Relaxed point defects in YPd3 (Pm-3m)

Each is one defect in a periodic cell, named by the atoms that it adds and removes. Nearby atoms may have rearranged, and its site needn't be the most stable one. Unless it was free, the lattice is the bulk crystal's, which may come from another functional.

One Pd vacancy (Pd35Y12), relaxed in PBEsol:
47
Lattice="4.0571 8.1142 4.0571 4.0571 4.0571 -8.1142 -8.1142 4.0571 4.0571" pbc="T T T"
Y 4.053 4.118 -8.05
Pd 2.024 2.046 -4.065
Pd 2 6.078 -4.067
Y 0 8.114 -4.057
Y 4.061 8.053 -4.121
Pd 6.086 10.143 -4.057
Pd -2.034 6.103 -4.043
Pd 4.057 6.085 -2.054
Pd 4.043 10.112 -2.052
Pd 0 2.029 -2.003
Pd -2.023 4.055 -2.005
Pd 2.029 4.057 -2.029
Pd -4.06 6.112 -2.026
Pd 0.004 6.055 -1.999
Pd -2.001 8.121 -2.021
Pd 2.04 8.1 -2.045
Pd 0.007 10.143 -2.028
Pd -1.993 12.168 -2.026
Pd 2.029 12.171 -2.029
Pd 6.05 12.174 -2.031
Y -4.059 8.171 -0.057
Pd -2.029 6.086 0
Pd 2.033 6.069 0.008
Y 0.025 8.1 0.006
Y 4.057 8.114 0
Pd -1.998 10.142 -0.012
Pd 2.031 10.136 0.004
Y 0.018 12.183 0.01
Y 4.037 12.16 0.007
Y 0.002 4 0.057
Pd -2.056 4.05 2.021
Pd -6.097 4.071 2.045
Pd -4.061 6.116 1.999
Pd 0.003 6.06 2.026
Pd -2.034 8.116 2.005
Pd 2.041 8.114 2.048
Pd 0 10.143 2.029
Pd -2.041 12.172 2.009
Pd -2.023 6.068 4.043
Y -0.018 8.102 4.047
Pd -6.057 6.093 4.067
Y -4.037 8.125 4.051
Pd -2.031 10.149 4.053
Pd 1.998 10.144 4.069
Y -0.025 12.185 4.051
Pd -0.007 10.143 6.085
Pd -4.043 10.174 6.11
